Relaxed structures from a DFT study of the etch step *Al + *NH + HCl(g) + H2O(g) → *Al-Cl + *NH-H + H2O(g) (HCl splitting its H-Cl bond over Al and NH, with H2O as the proton's relay) on AlN(10-10), with one F on each top Al and one H on each top N

They can include metastable forms, forms that only their symmetry keeps from distorting, and reference structures, such as a clean host or a free molecule. Many lattices were held, and may come from another functional. Learned potentials proposed many of the starting structures, and made any amorphous part.

A slab (48 Al, 1 Cl, 12 F, 15 H, 48 N and 1 O atoms), relaxed in r2SCAN+rVV10 with the first 60 atoms held:
125
Lattice="10.556 0 0 -4.6852 8.7729 0 0 0 27.5" pbc="T T F"
F 1.662 0.183 6
F 4.399 1.645 6
F 7.137 3.107 6
F -0.681 4.57 6
F 2.057 6.031 6
F 4.794 7.494 6
H 8.136 1.237 6.637
H 0.318 2.699 6.636
H 3.056 4.161 6.636
H 5.794 5.623 6.637
H -2.025 7.085 6.637
H 0.713 8.548 6.637
Al 1.38 0.71 7.552
N 8.307 0.917 7.597
Al 4.118 2.172 7.552
N 0.489 2.379 7.597
Al 6.856 3.635 7.552
N 3.227 3.841 7.597
Al -0.963 5.097 7.552
N 5.964 5.304 7.597
Al 1.775 6.559 7.552
N -1.854 6.766 7.597
Al 4.513 8.021 7.552
N 0.884 8.228 7.597
Al 6.636 0.751 8.45
N 3.015 0.944 8.467
Al -1.182 2.213 8.45
N 5.753 2.406 8.467
Al 1.556 3.675 8.45
N -2.065 3.868 8.467
Al 4.294 5.137 8.45
N 0.672 5.33 8.467
Al -3.524 6.599 8.45
N 3.41 6.792 8.467
Al -0.787 8.061 8.45
N -4.408 8.254 8.467
N 6.924 0.213 10.236
N -0.894 1.675 10.236
N 1.843 3.137 10.236
N 4.581 4.599 10.236
N -3.237 6.062 10.236
N -0.499 7.524 10.236
Al 0 0 10.25
Al 2.738 1.462 10.25
Al 5.476 2.924 10.25
Al -2.342 4.386 10.25
Al 0.395 5.848 10.25
Al 3.133 7.311 10.25
Al 5.278 0.001 11.14
Al 8.015 1.463 11.14
Al 0.197 2.925 11.14
Al 2.935 4.387 11.14
Al 5.673 5.849 11.14
Al -2.145 7.311 11.14
N 1.646 0.213 11.15
N 4.383 1.675 11.15
N 7.121 3.137 11.151
N -0.697 4.6 11.15
N 2.041 6.062 11.15
N 4.779 7.524 11.15
Al 1.368 0.732 12.938
N 8.292 0.944 12.93
Al 4.107 2.195 12.939
N 0.473 2.405 12.928
Al 6.843 3.656 12.94
N 3.214 3.869 12.927
Al -0.976 5.118 12.938
N 5.951 5.331 12.93
Al 1.764 6.582 12.937
N -1.869 6.793 12.93
Al 4.502 8.043 12.939
N 0.871 8.256 12.928
Al 6.646 0.733 13.829
N 3.017 0.943 13.838
Al -1.173 2.196 13.829
N 5.752 2.407 13.844
Al 1.567 3.657 13.822
N 8.488 3.869 13.841
Al 4.304 5.119 13.827
N 0.672 5.331 13.83
Al -3.513 6.579 13.831
N 3.41 6.795 13.839
Al -0.775 8.042 13.825
N -4.407 8.254 13.839
Al -0.012 0.022 15.621
N 6.918 0.216 15.615
Al 2.726 1.484 15.619
N -0.896 1.675 15.614
Al 5.468 2.946 15.63
N 1.847 3.137 15.601
Al 8.203 4.402 15.63
N 4.583 4.599 15.609
Al 0.387 5.863 15.613
N -3.235 6.06 15.62
Al 3.121 7.336 15.622
N -0.496 7.522 15.608
N 1.66 0.188 16.466
Al 8.027 1.445 16.529
N 4.394 1.652 16.478
Al 0.214 2.907 16.52
N 7.134 3.11 16.483
Al 2.943 4.37 16.511
N -0.678 4.569 16.454
Al 5.678 5.833 16.523
N 2.058 6.037 16.453
Al -2.133 7.297 16.519
N 4.791 7.501 16.467
Al 0.598 8.756 16.52
H 1.488 0.514 17.425
H 4.221 1.97 17.44
H -0.814 4.864 17.429
H 1.851 6.281 17.43
H 4.614 7.822 17.428
H 7.005 3.438 17.451
F 8.283 0.857 18.068
F 0.549 2.361 18.058
F 3.198 3.883 18.087
F 5.919 5.338 18.091
F -1.822 6.857 18.098
F 0.821 8.265 18.108
O 0.513 5.637 19.114
H 0.334 6.588 19.181
H -0.967 4.68 19.576
Cl -1.978 3.858 19.689
H 1.22 5.433 19.738

A slab (48 Al, 1 Cl, 12 F, 13 H and 48 N atoms), relaxed in r2SCAN+rVV10 with the first 60 atoms held:
122
Lattice="10.556 0 0 -4.6852 8.7729 0 0 0 27.5" pbc="T T F"
F 1.662 0.183 6
F 4.399 1.645 6
F 7.137 3.107 6
F -0.681 4.57 6
F 2.057 6.031 6
F 4.794 7.494 6
H 8.136 1.237 6.637
H 0.318 2.699 6.636
H 3.056 4.161 6.636
H 5.794 5.623 6.637
H -2.025 7.085 6.637
H 0.713 8.548 6.637
Al 1.38 0.71 7.552
N 8.307 0.917 7.597
Al 4.118 2.172 7.552
N 0.489 2.379 7.597
Al 6.856 3.635 7.552
N 3.227 3.841 7.597
Al -0.963 5.097 7.552
N 5.964 5.304 7.597
Al 1.775 6.559 7.552
N -1.854 6.766 7.597
Al 4.513 8.021 7.552
N 0.884 8.228 7.597
Al 6.636 0.751 8.45
N 3.015 0.944 8.467
Al -1.182 2.213 8.45
N 5.753 2.406 8.467
Al 1.556 3.675 8.45
N -2.065 3.868 8.467
Al 4.294 5.137 8.45
N 0.672 5.33 8.467
Al -3.524 6.599 8.45
N 3.41 6.792 8.467
Al -0.787 8.061 8.45
N -4.408 8.254 8.467
N 6.924 0.213 10.236
N -0.894 1.675 10.236
N 1.843 3.137 10.236
N 4.581 4.599 10.236
N -3.237 6.062 10.236
N -0.499 7.524 10.236
Al 0 0 10.25
Al 2.738 1.462 10.25
Al 5.476 2.924 10.25
Al -2.342 4.386 10.25
Al 0.395 5.848 10.25
Al 3.133 7.311 10.25
Al 5.278 0.001 11.14
Al 8.015 1.463 11.14
Al 0.197 2.925 11.14
Al 2.935 4.387 11.14
Al 5.673 5.849 11.14
Al -2.145 7.311 11.14
N 1.646 0.213 11.15
N 4.383 1.675 11.15
N 7.121 3.137 11.151
N -0.697 4.6 11.15
N 2.041 6.062 11.15
N 4.779 7.524 11.15
Al 1.378 0.719 12.944
N 8.273 0.948 12.942
Al 4.111 2.187 12.944
N 0.47 2.387 12.913
Al 6.846 3.651 12.938
N 3.215 3.865 12.92
Al -0.993 5.127 12.923
N 5.965 5.333 12.921
Al 1.759 6.594 12.929
N -1.859 6.811 12.949
Al 4.504 8.061 12.931
N 0.865 8.261 12.946
Al 9.381 2.191 13.825
Al 1.548 3.655 13.778
N -2.067 3.872 13.838
Al 4.309 5.14 13.788
N 0.66 5.323 13.783
Al -3.508 6.584 13.842
N 3.414 6.81 13.808
N 6.147 8.253 13.847
Al 6.629 0.721 13.882
N 3.028 0.936 13.865
N 5.751 2.405 13.854
Al -0.747 8.037 13.901
N 1.788 3.154 15.549
Al -0.003 0.017 15.636
Al 2.676 1.522 15.609
N 9.654 1.659 15.599
Al 5.477 3.01 15.605
Al 8.195 4.411 15.624
N 4.586 4.652 15.556
Al 0.357 5.788 15.558
N -3.224 6.078 15.632
Al 3.169 7.326 15.594
N 6.903 0.193 15.682
N -0.442 7.474 15.702
N 2.033 6.017 16.324
Al 2.923 4.387 16.391
N 1.677 0.197 16.476
Al 8.025 1.452 16.538
Al 0.195 2.885 16.512
N 7.129 3.117 16.461
N -0.691 4.533 16.461
Al 5.683 5.837 16.531
N 4.802 7.502 16.495
N 4.2 2.059 16.578
Al -2.108 7.305 16.589
Al 0.93 8.202 16.888
H 4.452 1.262 17.192
H 2.021 6.184 17.343
H 1.51 0.531 17.435
H 3.901 2.675 17.36
H 6.961 3.432 17.426
H -0.854 4.87 17.42
H 4.583 7.816 17.451
F 0.578 2.357 18.042
F 3.075 4.073 18.029
F 5.845 5.176 18.048
F 4.561 0.1 18.053
F 8.404 1.104 18.114
F 2.014 7.715 18.119
Cl -1.988 6.602 18.594

A slab (48 Al, 1 Cl, 12 F, 13 H and 48 N atoms), relaxed in r2SCAN+rVV10 with the first 60 atoms held:
122
Lattice="10.556 0 0 -4.6852 8.7729 0 0 0 27.5" pbc="T T F"
F 1.662 0.183 6
F 4.399 1.645 6
F 7.137 3.107 6
F -0.681 4.57 6
F 2.057 6.031 6
F 4.794 7.494 6
H 8.136 1.237 6.637
H 0.318 2.699 6.636
H 3.056 4.161 6.636
H 5.794 5.623 6.637
H -2.025 7.085 6.637
H 0.713 8.548 6.637
Al 1.38 0.71 7.552
N 8.307 0.917 7.597
Al 4.118 2.172 7.552
N 0.489 2.379 7.597
Al 6.856 3.635 7.552
N 3.226 3.841 7.597
Al -0.962 5.097 7.552
N 5.964 5.304 7.597
Al 1.775 6.559 7.552
N -1.854 6.766 7.597
Al 4.513 8.021 7.552
N 0.884 8.228 7.597
Al 6.636 0.751 8.45
Al -1.182 2.213 8.45
Al 1.556 3.675 8.45
Al 4.294 5.137 8.45
Al -3.524 6.599 8.45
Al -0.787 8.061 8.45
N 3.015 0.944 8.467
N 5.753 2.406 8.467
N -2.066 3.868 8.467
N 0.672 5.33 8.467
N 3.41 6.792 8.467
N -4.408 8.254 8.467
Al 0 0 10.25
N 6.924 0.213 10.236
Al 2.738 1.462 10.25
N -0.894 1.675 10.236
Al 5.476 2.924 10.25
N 1.843 3.137 10.236
Al -2.342 4.386 10.25
N 4.581 4.6 10.236
Al 0.395 5.848 10.25
N -3.237 6.062 10.236
Al 3.133 7.311 10.25
N -0.5 7.524 10.236
Al 5.278 0.001 11.14
Al 8.015 1.463 11.14
Al 0.197 2.925 11.14
Al 2.935 4.387 11.14
Al 5.673 5.849 11.14
Al -2.146 7.312 11.14
N 1.646 0.213 11.15
N 4.383 1.675 11.15
N 7.121 3.137 11.151
N -0.697 4.6 11.15
N 2.041 6.062 11.15
N 4.778 7.524 11.15
Al 1.375 0.723 12.94
N 8.282 0.938 12.919
Al 4.12 2.187 12.933
N 0.475 2.404 12.926
Al 6.833 3.667 12.937
N 3.228 3.865 12.916
Al -0.981 5.13 12.934
N 5.96 5.346 12.945
Al 1.765 6.595 12.929
N -1.87 6.798 12.949
Al 4.495 8.035 12.925
N 0.851 8.252 12.95
Al 6.637 0.733 13.834
N 3.036 0.928 13.834
Al 9.358 2.214 13.791
N 5.755 2.413 13.846
Al 1.575 3.674 13.789
N 8.474 3.886 13.825
Al 4.308 5.122 13.829
N 0.679 5.34 13.804
N 3.405 6.795 13.839
N 6.139 8.242 13.82
Al -3.493 6.578 13.889
Al -0.781 8.005 13.906
Al 10.412 0.053 15.54
N 6.894 0.214 15.61
Al 2.778 1.578 15.561
N 9.593 1.698 15.559
Al 5.476 2.948 15.639
N 1.882 3.186 15.557
Al 8.216 4.376 15.631
N 4.602 4.607 15.606
Al 0.447 5.828 15.594
Al 3.106 7.341 15.624
N -3.184 6.082 15.715
N -0.523 7.436 15.745
H -2.712 8.302 15.969
N 1.523 0.392 16.275
Al 0.247 2.851 16.427
N -0.607 4.505 16.362
Al 7.995 1.447 16.529
N 4.404 1.642 16.48
N 7.13 3.118 16.501
Al 2.973 4.379 16.526
Al 5.681 5.847 16.543
N 2.083 6.028 16.479
N 4.782 7.514 16.454
Al 0.585 8.73 16.588
Al -1.882 6.765 17.024
H 1.555 0.409 17.303
H 4.184 1.961 17.434
H -0.756 4.648 17.371
H 1.899 6.377 17.428
H 4.62 7.844 17.415
H 6.984 3.461 17.46
F 0.514 2.346 17.985
F 8.366 0.913 18.057
F 3.214 3.777 18.055
F 5.77 5.357 18.124
F -2.043 5.481 18.133
F 1.131 8.204 18.075
Cl -1.831 8.207 18.655

A slab (48 Al, 1 Cl, 12 F, 13 H and 48 N atoms), relaxed in r2SCAN+rVV10 with the first 60 atoms held:
122
Lattice="10.556 0 0 -4.6852 8.7729 0 0 0 27.5" pbc="T T F"
F 1.662 0.183 6
F 4.399 1.645 6
F 7.137 3.107 6
F -0.681 4.57 6
F 2.057 6.031 6
F 4.794 7.494 6
H 8.136 1.237 6.637
H 0.318 2.699 6.636
H 3.056 4.161 6.636
H 5.794 5.623 6.637
H -2.025 7.085 6.637
H 0.713 8.548 6.637
Al 1.38 0.71 7.552
N 8.307 0.917 7.597
Al 4.118 2.172 7.552
N 0.489 2.379 7.597
Al 6.856 3.635 7.552
N 3.227 3.841 7.597
Al -0.963 5.097 7.552
N 5.964 5.304 7.597
Al 1.775 6.559 7.552
N -1.854 6.766 7.597
Al 4.513 8.021 7.552
N 0.884 8.228 7.597
Al 6.636 0.751 8.45
N 3.015 0.944 8.467
Al -1.182 2.213 8.45
N 5.753 2.406 8.467
Al 1.556 3.675 8.45
N -2.065 3.868 8.467
Al 4.294 5.137 8.45
N 0.672 5.33 8.467
Al -3.524 6.599 8.45
N 3.41 6.792 8.467
Al -0.787 8.061 8.45
N -4.408 8.254 8.467
N 6.924 0.213 10.236
N -0.894 1.675 10.236
N 1.843 3.137 10.236
N 4.581 4.599 10.236
N -3.237 6.062 10.236
N -0.499 7.524 10.236
Al 0 0 10.25
Al 2.738 1.462 10.25
Al 5.476 2.924 10.25
Al -2.342 4.386 10.25
Al 0.395 5.848 10.25
Al 3.133 7.311 10.25
Al 5.278 0.001 11.14
Al 8.015 1.463 11.14
Al 0.197 2.925 11.14
Al 2.935 4.387 11.14
Al 5.673 5.849 11.14
Al -2.145 7.311 11.14
N 1.646 0.213 11.15
N 4.383 1.675 11.15
N 7.121 3.137 11.151
N -0.697 4.6 11.15
N 2.041 6.062 11.15
N 4.779 7.524 11.15
Al 1.37 0.726 12.943
N 8.29 0.927 12.914
Al 4.108 2.19 12.936
N 0.476 2.404 12.922
Al 6.827 3.663 12.924
N 3.223 3.87 12.918
Al -0.977 5.13 12.933
N 5.962 5.349 12.947
Al 1.763 6.597 12.934
N -1.872 6.797 12.945
Al 4.509 8.031 12.942
N 0.851 8.258 12.94
Al 6.645 0.728 13.824
N 3.012 0.943 13.846
Al 9.368 2.19 13.785
N 5.753 2.407 13.834
Al 1.57 3.676 13.794
N 8.478 3.861 13.795
Al 4.308 5.125 13.828
N 0.673 5.347 13.823
N 3.408 6.794 13.842
Al -3.483 6.575 13.902
Al -0.794 8.034 13.875
N -4.397 8.245 13.865
Al 10.494 0.036 15.615
N 6.924 0.197 15.597
Al 2.746 1.538 15.598
N 9.617 1.679 15.557
Al 5.456 2.955 15.616
N 1.846 3.176 15.563
Al 8.168 4.333 15.568
N 4.589 4.615 15.6
Al 0.424 5.871 15.614
Al 3.132 7.323 15.635
N -3.174 6.029 15.715
N -0.523 7.519 15.673
N -0.715 4.549 16.344
Al 0.185 2.921 16.395
Al 8.013 1.423 16.52
N 4.391 1.661 16.454
N 7.123 3.075 16.469
Al 2.956 4.372 16.519
N 2.068 6.035 16.492
N 4.807 7.487 16.489
Al 0.608 8.771 16.537
N 1.485 0.552 16.575
Al 5.707 5.82 16.59
Al -1.793 6.748 16.905
H -2.934 8.555 17.209
H 1.178 1.173 17.352
H 4.23 1.978 17.42
H 6.93 3.422 17.418
H -0.716 4.699 17.363
H 4.642 7.835 17.443
H 1.856 6.336 17.452
F 8.421 0.901 18.045
F 0.371 2.585 18.025
F 3.153 3.752 18.049
F -0.546 6.343 18.025
F 5.766 5.007 18.051
F 1.02 8.501 18.12
Cl -3.056 7.258 18.639
